Relaxed surfaces of Gd6WO12 (R-3)

Miller indices refer to the conventional cell with roughly a = 9.9 Å, c = 9.5 Å. A slab's termination, or an adsorbate's site, needn't be the most stable one. Unless it was free, the lattice is the bulk crystal's, which may come from another functional.

A (21-31) slab with Gd4W2O12 beyond the crystal's formula (22 Gd, 48 O and 5 W atoms), relaxed in r2SCAN+rVV10:
75
Lattice="6.5062 0 0 -2.9125 13.3381 0 0 0 28.5168" pbc="T T F"
O 6.149 1.581 7.146
O 4.575 4.076 7.167
W 5.434 2.746 8.181
Gd 2.492 4.139 8.188
Gd -1.051 6.107 8.333
O 0.254 4.135 8.404
O 3.673 2.198 8.606
O 3.343 5.972 8.909
O -0.037 7.809 8.952
O 5.829 2.249 10.018
O 2.342 3.879 10.324
O -0.666 13.264 10.434
O -0.898 5.68 10.507
O 3.082 11.387 10.753
Gd 3.332 1.9 10.872
Gd 0.051 7.737 11.058
O -1.082 10.098 11.07
Gd 0.678 11.671 11.056
Gd 0.247 0.365 11.22
Gd 3.488 5.635 11.179
Gd 0.329 4.039 11.377
O 4.006 7.977 11.404
W 3.671 9.795 11.539
O 1.741 9.389 11.646
O 4.548 0.289 11.863
O 1.443 5.998 11.91
O 1.373 2.107 12.127
O 4.341 3.554 12.415
O 0.353 11.584 13.23
O 3.791 10.055 13.319
O 0.031 7.732 13.49
O -2.675 13.332 13.494
O -0.078 4.357 13.821
O 3.969 5.835 13.769
Gd 4.549 0.043 14.046
Gd 1.197 9.577 13.957
Gd 1.519 6.057 14.163
W 4.564 4.03 14.262
Gd 1.102 2.003 14.36
Gd 4.579 8.018 14.477
Gd -1.487 11.821 14.565
O 2.7 3.703 14.702
O 5.159 2.225 14.755
O 2.591 0.328 15.034
O 2.384 8.067 15.029
O 2.424 11.343 15.204
O -0.643 9.815 15.293
O 4.786 4.507 16.109
O 1.249 5.953 16.396
O 1.179 2.062 16.613
O 4.58 7.771 16.659
O -2.032 12.009 16.877
W 2.544 11.603 16.984
O 5.121 0.084 17.118
Gd 2.293 4.021 17.146
Gd 5.64 2.426 17.344
Gd 2.374 7.696 17.303
Gd 2.57 0.323 17.465
Gd -0.968 9.727 17.467
O 0.791 11.301 17.453
Gd -0.71 6.16 17.651
O 3.133 10.011 17.77
O 3.52 2.38 18.015
O 0.376 8.134 18.089
O 0.28 4.182 18.199
O 3.299 5.812 18.505
O 2.658 0.251 19.571
O 5.784 2.087 19.614
O -1.052 5.862 19.918
O 2.367 3.925 20.12
Gd 3.673 1.953 20.19
Gd 0.13 3.921 20.335
W 3.694 5.314 20.342
O 4.553 3.983 21.356
O 2.98 6.479 21.377

A (21-31) slab (24 Gd, 48 O and 4 W atoms), relaxed in r2SCAN+rVV10:
76
Lattice="6.5062 0 0 -2.9125 13.3381 0 0 0 26.8917" pbc="T T F"
O 3.583 1.928 7.786
O 0.218 0.186 7.932
O 0.379 11.34 7.996
O 0.167 3.742 8.135
O 4.082 9.36 8.427
Gd 1.518 1.944 8.548
O -0.105 7.961 8.516
Gd 1.576 13.293 8.493
Gd 1.634 9.737 8.728
Gd 1.049 5.583 8.912
Gd -1.686 11.792 8.865
Gd 4.667 3.454 8.98
O 2.795 7.265 9.168
W 4.673 7.754 9.161
O 5.086 5.894 9.26
O 2.546 3.964 9.508
O 2.594 11.567 9.598
O 2.443 0.204 9.745
O 5.249 1.518 10.161
O -1.713 8.085 10.927
O 1.288 9.527 10.875
O 1.097 5.707 11.081
O -1.697 11.37 11.153
O 4.982 3.809 11.452
O 0.865 2.394 11.628
Gd 2.26 7.656 11.681
Gd 2.59 3.988 11.77
Gd 2.627 11.27 11.815
Gd 2.058 0.013 11.933
W 5.587 1.963 11.952
Gd -0.891 6.009 12.043
Gd -0.604 9.785 12.237
O 6.089 0.195 12.391
O 3.638 1.735 12.38
O 3.438 6.029 12.639
O 0.602 11.664 12.666
O 0.383 7.776 12.88
O 3.409 9.318 13.013
O 5.721 2.388 13.882
O 2.241 3.93 14.015
O 2.023 0.042 14.23
O -0.814 5.677 14.257
O -1.014 9.972 14.516
O 3.041 11.512 14.504
Gd 3.228 1.922 14.659
Gd 3.515 5.697 14.853
W 3.543 9.743 14.944
Gd 0.567 11.693 14.963
Gd -0.002 0.437 15.082
Gd 0.034 7.718 15.126
Gd 0.364 4.05 15.215
O 1.759 9.312 15.268
O 4.148 7.897 15.444
O 4.321 0.337 15.742
O 1.528 6 15.815
O 1.336 2.179 16.02
O 4.337 3.622 15.969
O 3.881 10.189 16.735
O 0.181 11.502 17.151
O 0.03 0.14 17.298
O 0.077 7.741 17.388
O 4.045 5.812 17.639
W 4.458 3.952 17.735
O -0.169 4.44 17.724
Gd 4.463 8.253 17.916
Gd 1.574 6.123 17.984
Gd 1.398 13.252 18.031
Gd 0.991 1.97 18.167
Gd 1.106 9.763 18.348
O 2.729 3.744 18.378
Gd -1.865 11.752 18.403
O 5.049 2.347 18.47
O 2.456 7.964 18.76
O 2.245 0.366 18.9
O 2.406 11.521 18.964
O -0.959 9.778 19.11

A (21-31) slab with WO4 beyond the crystal's formula (24 Gd, 52 O and 5 W atoms), relaxed in r2SCAN+rVV10:
81
Lattice="6.5062 0 0 -2.9125 13.3381 0 0 0 29.0467" pbc="T T F"
O 2.276 0.337 7.434
O 4.166 9.17 7.484
O 2.766 11.794 7.579
Gd 3.202 2.111 8.305
Gd 0.565 12.008 8.341
W 3.448 10.317 8.542
Gd 0.301 0.29 8.579
O 1.674 9.837 8.829
O -1.651 11.569 9.017
O 4.5 0.576 9.098
O 1.377 2.174 9.309
O 4.232 3.452 9.832
O 3.741 9.773 10.379
O 0.571 11.715 10.523
O 0.178 0.085 10.774
O 0.382 7.589 10.838
O -0.064 4.41 11.249
O 4.088 5.837 11.182
Gd 1.424 9.688 11.155
Gd 1.722 5.877 11.445
W 4.647 4.045 11.491
Gd -1.743 8.025 11.53
Gd -1.483 11.741 11.513
Gd 4.604 0.04 11.566
Gd 1.065 2.102 11.55
O 2.678 3.741 12.002
O 5.221 2.24 12.078
O 2.497 0.336 12.199
O 2.488 7.966 12.201
O -0.558 9.834 12.323
O 2.4 11.269 12.658
O 4.722 4.362 13.487
O 1.321 5.881 13.546
O 4.695 7.753 13.702
O 1.159 2.063 13.846
O 4.969 0.162 14.048
O -2.019 12.025 14.095
Gd 2.378 4.014 14.324
Gd 2.538 0.345 14.472
Gd 5.598 2.456 14.509
Gd 2.556 7.613 14.538
W 2.621 11.704 14.524
Gd -0.889 9.724 14.576
Gd -0.729 6.055 14.723
O 3.185 9.907 15
O 0.755 11.382 14.954
O 0.489 8.007 15.201
O 3.46 2.317 15.345
O 0.328 4.188 15.502
O 3.432 5.708 15.561
O 2.842 12.139 16.39
O 2.206 0.235 16.725
O 5.666 2.103 16.846
O -0.849 9.733 16.848
O -1.03 6.329 17.045
O 2.933 7.83 16.97
Gd 3.391 2.045 17.518
Gd 0.583 7.968 17.497
Gd 3.551 10.03 17.482
Gd 0.219 11.667 17.534
Gd -0.073 4.193 17.602
W 3.507 6.025 17.557
O 1.712 5.66 17.799
Gd 0.224 0.382 17.893
O 4.067 4.232 17.866
O 1.267 2.481 18.21
O 1.47 9.984 18.273
O -1.835 11.693 18.524
O 4.414 0.297 18.669
O 3.923 6.617 19.216
O 0.271 7.896 19.738
O 3.655 9.493 19.949
O 0.387 11.838 20.031
O -0.025 0.232 20.219
Gd 1.348 9.779 20.468
W 1.795 13.091 20.506
Gd -1.553 7.959 20.742
Gd -1.829 11.4 20.706
O 2.476 11.613 21.468
O 3.989 0.899 21.564
O -0.628 9.732 21.614

A (21-31) slab (24 Gd, 48 O and 4 W atoms), relaxed in r2SCAN+rVV10:
76
Lattice="6.5062 0 0 -2.9125 13.3381 0 0 0 28.3074" pbc="T T F"
O 4.174 3.162 8.016
O 0.494 11.643 8.689
O 0.272 7.654 8.784
O 0.156 0.15 8.874
O 3.957 5.739 9.162
O -0.131 4.363 9.278
Gd 1.147 9.641 9.39
W 4.549 3.93 9.522
Gd 1.619 5.974 9.472
Gd 0.977 2.126 9.669
Gd -1.459 11.955 9.732
Gd 1.737 13.262 9.697
Gd 4.78 7.743 9.766
O 2.606 3.736 10.091
O 2.605 8.109 10.215
O 2.539 0.436 10.266
O 5.175 2.209 10.28
O -0.792 9.798 10.39
O 2.475 11.225 10.701
O 4.694 4.433 11.647
O 1.296 5.974 11.602
O 1.109 2.087 11.844
O 4.759 7.649 11.926
O 4.979 0.109 12.147
O -1.987 12.047 12.158
Gd 2.385 4.033 12.377
Gd 2.541 0.473 12.542
Gd 2.573 7.649 12.547
Gd 5.567 2.498 12.644
W 2.666 11.668 12.594
Gd -0.92 9.681 12.697
Gd -0.657 6 12.924
O 3.222 9.868 13.043
O 0.792 11.306 12.98
O 3.425 2.362 13.394
O 0.563 8.018 13.363
O 0.413 4.18 13.596
O 3.318 5.705 13.85
O 2.899 12.044 14.457
O 2.21 0.231 14.711
O 5.704 2.049 14.913
O -0.853 9.731 14.945
O -1.082 6.443 15.327
O 2.994 7.881 15.264
Gd 0.367 11.749 15.385
Gd 0.63 8.068 15.611
Gd 3.562 1.913 15.665
W 3.55 6.081 15.714
Gd 0.082 3.938 15.766
Gd 3.643 10.1 15.762
Gd 0.237 0.378 15.931
O 1.698 5.702 16.149
O 4.15 4.302 16.16
O 1.458 10.1 16.382
O 1.514 2.324 16.464
O -1.586 11.775 16.705
O 1.523 13.316 16.66
O 3.741 6.524 17.606
O 0.502 7.951 17.918
O 3.953 2.202 18.027
O 0.084 3.975 18.041
O 3.612 9.641 18.093
O 0.016 0.675 18.216
Gd 1.437 10.006 18.542
Gd 1.646 2.285 18.638
Gd 4.479 4.487 18.61
Gd 1.169 5.794 18.576
W 4.58 0.482 18.787
Gd -1.908 11.775 18.836
Gd -1.436 8.108 18.918
O 2.753 0.048 19.029
O 2.259 12.011 19.146
O 2.467 4.262 19.433
O -0.561 10.095 19.524
O -0.784 6.106 19.619
O 4.955 1.25 20.292

A (21-31) slab with Gd6W3O10 beyond the crystal's formula (24 Gd, 46 O and 6 W atoms, net moment 2 μB), relaxed in r2SCAN+rVV10:
76
Lattice="6.5062 0 0 -2.9125 13.3381 0 0 0 30.6544" pbc="T T F"
W 5.627 1.387 8.428
O 0.154 0.33 9.549
O 0.092 3.882 10.037
O 0.276 11.318 10.007
O 4.017 9.492 10.222
O -0.107 7.989 10.276
Gd 1.621 9.692 10.642
Gd 1.368 13.239 10.59
Gd -1.759 11.754 10.734
Gd 1.002 5.745 10.808
Gd 1.033 2.123 11.036
Gd 4.631 3.755 10.979
W 4.677 7.905 10.958
O 2.717 7.416 11.144
O 2.469 3.877 11.339
O 5.198 5.953 11.373
O 2.301 0.3 11.538
O 2.566 11.665 11.466
O 5.321 1.67 11.865
O 4.704 8.054 12.832
O 1.307 9.575 12.766
O -1.691 11.381 12.948
O 1.126 5.71 12.966
O 0.893 2.345 13.34
O 4.89 3.839 13.313
Gd 2.329 7.667 13.55
Gd 2.533 4.021 13.717
Gd 2.633 11.304 13.754
Gd 2.017 0.025 13.852
W 5.51 1.983 13.859
Gd -0.929 6.058 13.851
Gd -0.626 9.751 14.061
O 6.179 0.182 14.282
O 3.593 1.728 14.254
O 0.576 11.67 14.53
O 3.411 6.018 14.557
O 0.388 7.818 14.735
O 3.431 9.382 14.867
O 5.694 2.316 15.785
O 2.229 3.881 15.915
O 2.042 0.02 16.126
O -0.795 5.68 16.09
O -0.978 9.966 16.404
O 2.945 11.512 16.375
Gd 3.24 1.944 16.59
Gd 3.545 5.637 16.796
W 3.613 9.716 16.798
Gd 0.603 11.67 16.805
Gd -0.015 0.393 16.896
Gd 0.085 7.676 16.936
Gd 0.286 4.03 17.097
O 4.232 7.854 17.341
O 1.731 9.347 17.319
O 4.311 0.316 17.698
O 1.49 5.989 17.68
O 4.419 3.638 17.814
O 1.308 2.124 17.881
O 3.804 10.022 18.801
O 0.337 11.396 19.117
O 0.051 0.037 19.185
O 3.927 5.736 19.266
O 0.14 7.822 19.318
O -0.103 4.278 19.499
Gd 1.594 9.567 19.63
W 4.443 3.79 19.688
Gd 4.484 7.93 19.661
Gd 1.612 5.943 19.838
Gd 1.47 13.293 19.912
Gd 0.995 2.012 20.006
Gd -1.644 11.81 20.053
O 5.106 2.209 20.432
O 2.722 3.71 20.372
O 2.351 0.395 20.624
O 2.522 7.791 20.593
O 2.436 11.366 21.117
W 3.543 10.487 22.286

A (21-31) slab with O4 beyond the crystal's formula (24 Gd, 52 O and 4 W atoms), relaxed in r2SCAN+rVV10:
80
Lattice="6.5062 0 0 -2.9125 13.3381 0 0 0 29.8408" pbc="T T F"
O 4.86 2.311 8.175
O 5.922 2.219 8.822
O 3.198 8.862 8.791
O 2.441 3.985 9.459
O -0.822 5.817 9.65
O -0.71 13.32 9.566
O 2.998 11.432 9.966
Gd 3.123 1.965 10.135
O -1.097 10.031 10.059
W 3.579 9.62 10.3
Gd 0.639 11.64 10.256
Gd 0.006 7.788 10.438
Gd 0.182 0.156 10.488
Gd 0.47 4.256 10.478
Gd 3.678 5.601 10.476
O 1.632 9.408 10.865
O 4.503 0.421 11.03
O 1.56 6.09 11.032
O 4.206 7.878 11.045
O 1.198 2.145 11.182
O 4.412 3.551 11.477
O 3.717 10.083 12.42
O 0.33 11.622 12.387
O 0.14 7.741 12.618
O -2.719 13.323 12.662
O -0.05 4.373 12.925
O 4.004 5.774 12.914
Gd 1.412 9.691 13.15
Gd 1.574 6.114 13.311
Gd 1.606 13.306 13.324
W 4.607 3.989 13.363
Gd 4.595 8.153 13.407
Gd 1.033 2.003 13.462
Gd -1.635 11.67 13.671
O 5.163 2.194 13.817
O 2.734 3.639 13.763
O 2.5 0.338 14.128
O 2.458 8.016 14.163
O -0.568 9.842 14.36
O 2.348 11.36 14.615
O 4.84 4.374 15.228
O 1.251 5.892 15.483
O 1.096 2.058 15.714
O 4.731 7.719 15.68
O 4.938 0.201 16.026
O -2.051 12.094 16.08
Gd 2.318 4.064 16.172
Gd 2.562 0.393 16.38
Gd 2.594 7.581 16.435
Gd 5.583 2.428 16.519
Gd -0.891 9.621 16.532
W 2.581 11.745 16.48
Gd -0.728 6.043 16.692
O 3.185 9.96 16.929
O 0.733 11.361 16.918
O 3.402 2.411 17.181
O 0.543 7.993 17.224
O 3.472 5.651 17.423
O 0.353 4.112 17.456
O 2.777 12.183 18.365
O 2.397 0.251 18.66
O 5.599 1.975 18.813
O 2.982 7.856 18.797
O -0.878 9.643 18.81
O -0.948 6.326 18.977
Gd 3.413 2.24 19.355
Gd 0.677 7.946 19.404
Gd 3.511 10.133 19.367
Gd 0.212 11.478 19.364
W 3.61 6.114 19.542
Gd 0.044 4.095 19.586
Gd 0.473 0.431 19.708
O 1.781 5.703 19.784
O 4.191 4.303 19.877
O 1.504 9.917 20.193
O 1.393 2.414 20.276
O -1.758 11.749 20.382
O 4.169 0.179 21.018
O 3.992 6.875 21.049
O 5.234 0.089 21.661

A (21-31) slab with O4 beyond the crystal's formula (24 Gd, 52 O and 4 W atoms), relaxed in r2SCAN+rVV10:
80
Lattice="6.5062 0 0 -2.9125 13.3381 0 0 0 29.8408" pbc="T T F"
O 4.897 2.308 8.226
O 3.196 8.868 8.793
O 5.965 2.219 8.891
O 2.444 3.989 9.463
O -0.711 13.312 9.578
O -0.819 5.821 9.655
O 3.006 11.437 9.975
Gd 3.137 1.969 10.123
O -1.094 10.028 10.061
W 3.582 9.625 10.302
Gd 0.641 11.638 10.262
Gd 0.007 7.787 10.439
Gd 0.177 0.179 10.477
Gd 0.477 4.245 10.463
Gd 3.68 5.599 10.475
O 1.633 9.41 10.868
O 4.496 0.412 11.037
O 1.563 6.091 11.033
O 4.207 7.88 11.045
O 1.215 2.148 11.19
O 4.403 3.545 11.485
O 3.716 10.079 12.424
O 0.329 11.616 12.392
O 0.141 7.737 12.621
O -2.721 13.327 12.657
O -0.053 4.373 12.924
O 4.005 5.775 12.914
Gd 1.412 9.689 13.153
Gd 1.576 6.104 13.309
Gd 1.606 13.304 13.327
W 4.607 3.988 13.364
Gd 4.594 8.149 13.406
Gd 1.036 2.005 13.46
Gd -1.638 11.673 13.665
O 5.162 2.195 13.821
O 2.73 3.648 13.771
O 2.497 0.337 14.126
O 2.458 8.011 14.162
O -0.57 9.842 14.359
O 2.348 11.359 14.612
O 4.841 4.375 15.23
O 1.252 5.893 15.483
O 1.098 2.059 15.716
O 4.73 7.723 15.68
O 4.939 0.201 16.021
O -2.048 12.086 16.07
Gd 2.321 4.062 16.177
Gd 2.559 0.391 16.382
Gd 2.594 7.585 16.436
Gd 5.583 2.43 16.515
Gd -0.894 9.63 16.533
W 2.581 11.746 16.478
Gd -0.73 6.045 16.689
O 3.184 9.959 16.928
O 0.736 11.361 16.918
O 3.403 2.407 17.186
O 0.541 7.997 17.221
O 0.353 4.118 17.45
O 3.472 5.655 17.418
O 2.786 12.189 18.357
O 2.38 0.248 18.652
O 5.605 1.984 18.806
O 2.981 7.854 18.797
O -0.88 9.643 18.81
O -0.951 6.325 18.974
Gd 3.417 2.217 19.366
Gd 0.675 7.947 19.403
Gd 3.508 10.135 19.367
Gd 0.205 11.489 19.379
W 3.607 6.109 19.54
Gd 0.041 4.097 19.58
Gd 0.458 0.427 19.72
O 1.776 5.706 19.781
O 4.183 4.298 19.867
O 1.501 9.913 20.187
O 1.394 2.422 20.264
O -1.762 11.745 20.38
O 4.136 0.178 20.952
O 3.992 6.866 21.049
O 5.204 0.088 21.616
